Relaxed structures: amorphous Ta58Ba34Al8 oxide

A learned potential made each cell by melting and quenching, and DFT then relaxed it at 0 K.

A cell of the glass, with its volume free (Al3Ba11O63Ta19), relaxed in r2SCAN+rVV10:
96
Lattice="11.447 0 0 0 11.447 0 0 0 11.447" pbc="T T T"
O 4.85 2.293 0.019
O 2.326 1.051 0.119
O 10.461 7.032 0.314
O 3.852 7.27 0.281
O 7.531 0.493 0.416
O 6.5 6.292 0.59
O 11.219 2.112 1.18
O 2.31 3.43 1.205
Ta 2.069 6.666 1.361
O 1.438 8.388 1.405
Ba 3.552 10.233 1.567
Ba 8.364 4.825 1.738
O 10.284 9.423 1.809
O 6.713 2.732 1.891
Ta 5.324 6.871 1.855
Ta 1.674 1.772 2.126
Ta 10.704 7.58 2.128
O 5.589 8.63 2.164
O 0.958 11.322 2.315
O 0.624 6.049 2.437
O 3.52 6.175 2.52
O 3.337 1.145 2.605
Ba 7.606 10.182 2.606
O 9.199 6.942 2.947
O 6.296 6.067 3.288
Ta 11.323 10.256 3.462
Ta 6.076 2.352 3.682
O 5.92 0.549 3.795
O 1.165 2.445 3.791
O 11.401 8.368 3.863
O 9.7 11.015 3.859
O 3.47 9.199 4.167
O 4.615 3.14 4.49
Ba 2.062 4.873 4.506
O 7.576 2.854 4.721
Al 6.205 6.685 4.92
Ba 3.282 0.582 5.087
O 0.675 10.81 5.092
Ba 10.423 1.645 5.17
O 6.961 8.302 5.153
O 4.549 6.684 5.448
Ba 9.507 7.343 5.551
O 9.718 4.029 5.75
Ta 3.497 8.341 5.765
O 7.036 5.481 5.919
O 2.04 7.176 6.115
O 7.399 11.106 6.314
O 11.361 5.827 6.445
Ta 7.942 3.906 6.476
O 2.587 9.81 6.709
Ta 6.822 9.351 6.831
O 4.957 0.853 7.046
O 2.12 3.632 6.967
O 11.402 8.568 6.996
O 4.973 8.922 6.953
O 1.611 0.829 7.192
Ba 4.506 4.56 7.236
Ta 0.744 10.331 7.169
O 8.566 1.908 7.315
O 6.436 2.996 7.323
O 10.565 11.405 7.315
Al 10.537 4.534 7.409
Ta 6.663 0.991 7.624
O 8.037 8.302 7.69
O 11.013 2.837 7.788
Ta 0.797 6.942 7.764
O 8.818 4.807 7.946
Ta 1.51 2.402 8.194
O 6.415 10.497 8.527
Ta 9.811 1.169 8.641
O 2.566 6.724 8.598
O 0.036 5.321 8.767
O 1.183 10.156 8.939
Ba 3.718 10.846 8.955
O 3.196 2.029 9.11
O 5.257 6.56 9.139
O 0.026 7.59 9.429
O 8.807 11.235 9.373
O 0.07 1.196 9.615
O 6.556 1.331 9.57
Ba 7.777 6.579 9.778
Ta 3.704 6.298 10.047
O 1.286 3.309 10.071
O 9.329 2.271 10.244
O 3.808 4.475 10.214
Ta 7.047 10.652 10.445
Al 11.371 6.056 10.453
Ba 10.749 9.728 10.679
Ta 11.03 2.781 10.927
O 7.351 3.891 10.941
Ta 3.045 2.686 10.993
O 7.936 9.156 11
O 5.297 10.398 11.02
O 1.644 6.017 11.084
O 10.55 4.58 11.166
Ta 6.718 2.256 11.346

A cell of the glass, with its volume free (Al2Ba12O65Ta20), relaxed in r2SCAN+rVV10:
99
Lattice="11.6304 0 0 0 11.6304 0 0 0 11.6304" pbc="T T T"
O 9.492 5.991 0.103
Ta 5.28 6.894 0.108
O 3.847 2.362 0.189
O 0.585 6.372 0.283
Ta 2.489 9.57 0.335
Al 7.957 0.608 0.62
O 3.641 11.012 0.552
O 9.048 10.862 0.736
O 8.853 2.012 1.061
Ta 4.564 3.934 1.062
O 5.996 8.433 1.088
O 8.925 8.137 1.209
Ta 7.55 9.566 1.346
O 6.797 11.347 1.632
O 6.245 3.298 1.699
O 5.094 5.882 1.738
O 1.971 1.369 1.861
Ta 9.266 6.416 2.039
O 2.042 8.957 1.971
Al 7.955 3.08 2.092
O 8.877 4.533 2.196
O 0.535 3.904 2.422
Ba 1.78 6.217 2.398
Ba 4.75 0.933 2.522
O 3.379 3.772 2.487
O 10.819 6.467 2.938
O 7.942 9.457 3.199
Ta 1.529 2.585 3.254
O 7.969 6.765 3.455
O 8.186 2.304 3.631
Ba 9.339 11.601 3.788
O 4.431 10.691 4
O 0.068 1.772 4.075
Ba 5.627 5.594 4.262
O 2.852 1.551 4.493
Ba 10.232 4.169 4.479
O 5.84 8.542 4.569
O 3.08 6.562 4.654
O 6.744 0.501 4.789
O 5.347 2.781 4.911
Ta 7.74 8.06 4.926
Ba 2.675 9.21 4.929
O 2.108 3.885 4.972
Ta 5.899 10.432 5.105
Ta 7.302 2.397 5.402
O 7.602 4.214 5.356
O 9.601 7.844 5.623
Ta 3.647 2.774 5.714
O 0.205 9.724 5.703
O 7.746 9.829 5.792
O 0.502 6.072 5.921
O 9.198 1.773 6.011
Ta 2.433 5.724 6.15
O 7.029 6.924 6.167
Ba 0.639 0.74 6.407
O 3.964 4.571 6.598
O 5.052 10.482 6.743
Ta 10.788 8.666 6.791
O 2.432 10.852 7.051
O 3.45 1.74 7.232
O 10.065 4.162 7.232
O 7.04 2.391 7.309
O 2.952 7.223 7.325
O 1.4 4.418 7.595
Ta 11.428 5.337 7.681
O 9.971 9.881 7.848
Ta 9.308 2.104 7.955
O 11.538 7.37 8.037
Ba 6.99 5.243 8.153
Ta 3.769 11.356 8.222
Ba 7.186 9.79 8.385
O 10.985 1.593 8.479
O 5.541 0.471 8.668
O 8.425 0.591 8.659
O 8.507 7.202 8.914
O 3.912 9.623 9.044
Ta 3.32 7.757 9.221
Ta 6.689 1.867 9.293
O 8.447 3.125 9.346
Ba 3.071 3.633 9.407
O 5.615 3.327 9.524
O 11.233 5.38 9.571
O 2.14 6.306 9.619
O 4.978 6.994 9.551
O 2.907 0.593 9.699
O 1.617 8.705 10.215
Ba 10.561 10.912 10.207
Ta 0.404 7.076 10.288
O 10.521 8.258 10.51
Ta 8.693 7.488 10.712
O 1.132 2.27 10.946
O 7.75 9.154 10.855
O 6.958 1.105 10.957
O 6.991 6.436 11.165
O 4.16 5.144 11.288
O 3.674 8.05 11.399
Ta 2.291 1.008 11.553
Ba 10.641 3.678 11.586
O 1.163 11.016 11.591

A cell of the glass, with its volume free (Al3Ba11O63Ta19), relaxed in r2SCAN+rVV10:
96
Lattice="11.4476 0 0 0 11.4476 0 0 0 11.4476" pbc="T T T"
O 6.64 7.274 0.109
Ta 3.505 10.094 0.067
O 2.455 8.635 0.383
O 5.116 0.13 0.533
O 1.886 4.085 0.57
Ba 7.212 4.197 0.838
O 10.622 4.621 0.828
O 9.499 7.579 0.828
O 7.756 1.474 1.029
Al 10.759 6.384 0.995
O 11.347 10.6 1.071
Ba 3.191 6.287 1.158
O 2.793 11.435 1.424
O 4.41 9.501 2.113
O 0.5 6.705 2.239
Ta 4.488 0.222 2.337
O 5.201 5.072 2.44
O 4.23 2.095 2.476
Ba 0.71 3.151 2.67
Ta 7.928 1.22 2.817
Ta 11.034 10.585 2.803
O 9.127 11.097 2.82
O 9.35 2.747 2.876
O 8.257 5.671 2.851
Ba 7.855 8.33 2.903
O 6.362 0.1 3.116
O 6.712 2.823 3.278
O 10.453 8.774 3.376
Ta 4.957 3.614 3.475
O 1.321 9.718 3.542
O 2.693 7.493 3.553
Ta 0.713 7.872 3.703
O 11.409 0.809 3.767
O 2.963 3.922 3.861
Ta 9.102 4.372 3.852
Ta 3.806 9.03 3.886
O 10.72 5.138 4.18
O 3.9 10.983 4.173
O 5.432 8.373 4.394
O 8.452 1.163 4.974
Al 10.241 1.244 5.033
O 4.991 4.051 5.323
O 7.951 4.307 5.363
O 0.664 7.466 5.507
O 10.059 2.902 5.621
Ba 6.324 10.705 5.72
O 1.367 2.764 5.758
Ta 2.868 3.77 5.777
O 7.962 8.593 5.84
O 3.094 8.992 5.842
Ba 1.977 0.128 6.085
O 3.899 1.886 6.144
Ba 6.111 6.306 6.076
O 2.13 5.475 6.167
O 10.714 11.409 6.192
Ta 8.296 2.763 6.568
Ta 2.396 7.416 6.715
O 6.752 1.547 6.792
Ba 11.001 5.322 6.839
Ta 5.176 2.521 7.405
O 6.615 3.89 7.438
O 3.935 6.7 7.537
O 3.849 3.987 7.702
O 8.401 6.523 7.688
Ta 8.215 8.383 7.68
O 9.04 4.021 7.813
O 7.95 10.607 7.847
Ta 9.771 11 7.79
O 9.403 1.576 7.934
O 10.068 9.098 7.923
O 6.243 8.42 8.008
O 1.429 7.878 8.131
O 1.233 1.538 8.409
O 4.932 1.539 8.91
Ta 7.709 4.777 8.966
O 6.08 5.905 9.038
O 11.164 3.88 9.105
Ta 11.151 1.938 9.23
Ta 3.895 5.34 9.226
O 10.558 11.418 9.462
O 2.076 5.054 9.563
O 7.99 8.433 9.772
O 7.407 3.249 9.937
Ta 5.837 7.859 9.863
Ba 6.981 0.492 10.195
O 4.113 7.038 10.181
O 2.555 10.822 10.152
Ba 0.41 9.068 10.298
O 8.595 5.679 10.396
O 5.105 9.481 10.456
O 4.519 4.263 10.565
Ba 3.047 1.972 10.75
Ta 0.516 4.513 10.81
O 0.295 6.428 10.949
O 0.261 2.293 10.974
Al 8.341 7.281 11.04

A cell of the glass, with its volume free (Al3Ba11O63Ta19), relaxed in r2SCAN+rVV10:
96
Lattice="11.4424 0 0 0 11.4424 0 0 0 11.4424" pbc="T T T"
Ba 4.195 2.97 0.003
Ta 8.043 11.041 0.191
O 2.854 11.226 0.383
O 0.809 5.698 0.452
O 8.486 6.198 0.538
Ta 4.724 10.735 0.48
O 3.479 6.569 0.682
O 6.2 4.714 0.897
O 9.16 0.652 1.137
Ta 10.276 6.303 1.104
Ba 6.136 7.697 1.122
O 10.928 8.228 1.208
O 0.433 11.056 1.336
O 6.639 11.06 1.48
O 10.105 4.503 1.66
O 2.104 8.362 1.807
O 4.536 0.928 1.891
O 2.741 3.92 1.966
Ta 2.469 5.714 2.043
O 4.63 9.646 2.18
Ta 0.45 9.507 2.301
O 0.053 2.35 2.454
O 0.691 5.75 2.949
O 9.639 6.908 3.006
Al 3.232 9.104 2.999
O 7.195 2.003 3.128
Ba 7.608 4.631 3.114
O 10.181 9.707 3.229
Ta 5.8 0.849 3.331
Ta 11.268 3.953 3.33
Ba 2.294 1.573 3.532
O 3.554 6.187 3.499
O 2.022 10.334 3.461
Ba 9.598 0.864 3.681
O 6.276 6.833 3.66
O 0.62 8.372 4.096
O 9.721 3.723 4.34
Ta 10.062 8.116 4.41
O 4.762 1.801 4.522
O 6.279 10.791 4.484
O 3.51 8.506 4.607
O 1.048 3.67 4.706
Ta 4.988 7.288 4.901
O 0.345 0.062 5.078
O 8.4 8.63 5.16
Ta 1.324 9.992 5.351
Ba 1.938 5.919 5.551
O 10.561 6.825 5.876
Ta 7.277 9.999 5.906
O 8.566 11.3 5.856
O 10.865 9.359 6.041
O 5.867 8.484 6.086
O 4.562 6.013 6.17
O 2.646 10.953 6.281
Ba 4.81 3.327 6.749
O 1.618 8.469 6.849
Ba 10.337 4.093 6.933
O 7.557 3.902 7.229
O 2.361 4.124 7.337
Ta 11.354 7.887 7.328
O 0.512 2.036 7.496
Ba 10.378 0.021 7.723
O 7.16 10.178 7.85
Al 3.061 11.433 7.907
O 6.34 1.491 8.094
O 0.443 6.286 8.154
O 3.256 1.705 8.266
O 4.552 10.601 8.304
O 9.346 2.178 8.421
Ta 1.718 2.888 8.559
Ba 4.658 7.885 8.566
Ta 7.655 2.847 8.7
O 10.466 8.801 8.734
O 1.822 10.843 8.995
Ta 6.123 11.296 9.095
O 0.161 4.042 9.351
O 6.072 3.788 9.703
O 2.321 7.15 9.85
O 2.556 4.368 9.995
Ta 1.167 5.62 9.978
O 7.789 0.731 10.128
O 8.558 4.042 10.096
O 6.384 6.664 10.082
O 1.334 1.698 10.403
O 10.822 10.901 10.366
O 5.029 0.681 10.558
O 10.611 6.919 10.582
O 6.342 10.024 10.645
Ta 7.06 5.093 10.749
Ta 10.662 8.887 10.672
Ta 1.294 11.286 10.735
O 1.136 9.132 10.961
O 4.056 9.073 11.102
Ba 10.398 2.528 11.251
Al 2.632 8.053 11.409
O 8.919 9.334 11.38

A cell of the glass, with its volume free (Al2Ba12O65Ta20), relaxed in r2SCAN+rVV10:
99
Lattice="11.5855 0 0 0 11.5855 0 0 0 11.5855" pbc="T T T"
Ta 0.347 4.338 0.099
Ta 8.614 9.619 0.199
Ta 5.619 2.251 0.371
Ba 1.944 11.32 0.361
O 9.186 11.37 0.355
Ta 10.245 1.375 0.788
O 4.201 1.057 0.921
O 6.547 3.821 1.112
Ba 9.271 6.285 1.138
O 11.36 2.969 1.287
O 0.769 5.594 1.339
O 6.467 6.576 1.274
O 10.166 8.971 1.253
O 4.948 8.939 1.715
O 3.861 4.616 1.85
O 7.673 9.261 1.872
O 11.264 0.122 2.034
O 1.366 9.46 1.957
O 8.873 1.787 2.1
Ta 5.505 5.226 2.321
O 6.077 1.652 2.365
Ba 2.58 7.276 2.365
O 2.248 1.1 2.738
Ta 6.39 8.124 2.801
Ta 11.304 9.419 2.813
Ta 4.154 1.055 2.962
Ta 7.641 2.963 2.964
O 8.852 4.45 3.057
Ba 1.512 3.803 3.4
O 5.047 6.742 3.448
Al 0.693 0.62 3.5
O 0.088 7.711 3.544
O 7.9 6.952 3.608
O 6.214 4.179 3.716
O 4.296 11.04 3.883
Ba 7.775 11.194 3.988
O 0.046 1.996 4.229
O 9.885 9.691 4.258
O 0.529 10.642 4.305
O 4.285 2.122 4.424
O 6.279 9.073 4.351
O 10.938 5.21 4.492
O 7.853 2.195 4.592
Ta 9.011 5.768 4.624
O 2.12 6.235 5.041
Ta 0.231 6.745 5.431
O 2.339 0.697 5.743
O 9.863 7.026 5.802
Ta 4.284 11.575 5.835
O 6.085 0.27 5.891
O 2.076 3.584 5.899
O 8.227 4.815 5.94
Ba 10.108 2.576 5.994
Ta 10.851 10.135 5.958
O 0.426 8.558 6.122
O 4.514 5.231 6.186
O 9.346 11.554 6.213
Ba 6.079 3.112 6.289
Ba 5.562 7.7 6.382
Ta 2.777 5.322 6.762
O 4.06 10.058 6.881
Ta 2.273 2.079 6.997
O 0.625 5.883 7.08
O 4.166 1.442 7.249
O 0.322 11.09 7.231
O 9.714 9.404 7.368
O 0.497 2.06 7.677
O 3.203 6.671 7.987
O 7.001 9.871 8
Ta 8.677 10.98 7.975
O 3.037 3.788 8.2
O 7.54 7.088 8.169
Ba 2.024 8.966 8.201
O 7.514 1.019 8.296
Ba 9.76 5.834 8.347
O 9.361 3.322 8.385
O 9.943 0.564 8.877
Ta 0.276 0.553 9.043
Ba 5.199 0 9.174
O 2.302 1.316 9.172
Ta 7.377 8.483 9.35
Ta 8.216 2.435 9.492
O 6.903 3.711 9.512
Al 2.87 2.889 9.734
O 5.549 7.927 9.658
O 0.84 10.535 9.736
Ba 4.858 5.444 9.841
O 8.761 10.008 9.753
O 4.414 2.842 10.573
O 3.723 9.927 10.635
O 1.857 3.894 10.69
O 10.574 5.14 10.758
O 8.586 7.808 10.777
O 11.576 1.222 10.87
O 6.752 1.27 10.958
O 9.213 2.447 11.126
O 6.666 9.584 11.11
Ta 4.812 8.667 11.385
O 3.762 7.159 11.516

A cell of the glass, with its volume free (Al3Ba11O63Ta19), relaxed in r2SCAN+rVV10:
96
Lattice="11.3439 0 0 0 11.3439 0 0 0 11.3439" pbc="T T T"
O 2.134 9.856 0.07
Al 7.958 8.256 0.204
O 11.338 0.09 0.257
O 1.746 2.657 0.482
O 0.765 5.14 0.814
O 5.051 3.083 0.872
O 7.192 4.776 0.989
O 3.299 0.866 1.121
O 4.679 10.046 1.147
O 2.899 7.179 1.32
Ta 1.393 0.754 1.388
Ta 7.042 2.689 1.413
O 6.649 8.431 1.489
O 9.002 7.636 1.591
O 11.198 9.129 1.646
O 6.676 0.821 1.664
O 8.873 2.621 1.754
Ba 5.139 5.947 1.791
Ta 6.422 10.234 2.034
Ta 1.399 3.857 2.129
Ba 9.497 5.25 2.161
O 8.4 10.219 2.399
O 0.693 2.102 2.652
O 3.061 4.131 2.732
O 1.561 10.93 2.735
Ta 9.701 8.894 2.842
O 6.64 3.353 3.277
Ba 3.059 9.036 3.329
O 0.413 4.829 3.456
O 11.257 7.557 3.721
O 5.773 10.102 3.719
O 6.259 6.111 3.992
O 10.442 10.282 4.17
Ba 8.691 1.232 4.354
Al 6.97 4.637 4.46
O 2.6 6.788 4.627
O 9.053 8.197 4.566
O 3.783 0.928 4.682
Ta 0.896 6.23 4.791
O 8.707 4.441 4.865
Ba 1.152 0.564 5.028
Ba 3.93 3.656 5.169
Ba 6.634 8.2 5.415
Ta 10.784 8.873 5.524
O 1.226 9.313 5.451
O 6.588 0.633 5.645
O 10.892 2.467 5.849
O 4.269 9.518 5.795
Ta 4.868 11.321 5.809
O 1.351 4.72 5.893
O 6.549 4.508 6.236
O 11.314 7.098 6.332
O 2.278 2.435 6.678
Ta 8.604 4.112 6.77
O 10.059 9.826 6.986
O 8.364 2.382 7.074
Ta 0.566 3.392 7.067
O 4.215 5.169 7.36
O 4.282 0.814 7.464
Ba 2.684 8.494 7.515
O 1.861 11.008 7.496
O 10.314 4.475 7.574
O 6.282 10.095 7.678
Al 5.992 5.441 7.775
O 5.881 7.233 7.875
Ta 2.441 1.19 8.231
O 7.819 5.156 8.251
O 8.297 8.46 8.385
Ba 6.594 1.283 8.631
O 0.677 2.109 8.565
O 1.597 4.69 8.566
Ta 6.353 8.794 8.927
Ta 9.511 9.884 8.881
Ta 3.385 4.829 9.025
Ba 10.276 6.574 8.999
O 8.962 0.235 9.182
O 0.057 9.731 9.242
O 3.622 2.855 9.27
O 5.65 4.819 9.459
O 4.483 9.41 9.616
O 3.091 6.675 9.662
O 2.54 0.667 10.097
Ta 7.462 4.879 10.425
Ba 10.116 2.229 10.467
O 9.336 4.763 10.513
O 7.098 9.537 10.525
O 4.934 0.889 10.601
O 7.436 6.83 10.579
O 7.391 2.85 10.745
O 9.592 8.982 10.739
O 0.705 7.545 10.759
Ta 3.874 10.652 10.918
O 3.222 4.633 11.093
Ta 3.674 2.408 11.203
Ta 0.252 9.44 11.184
Ta 2.085 6.333 11.316
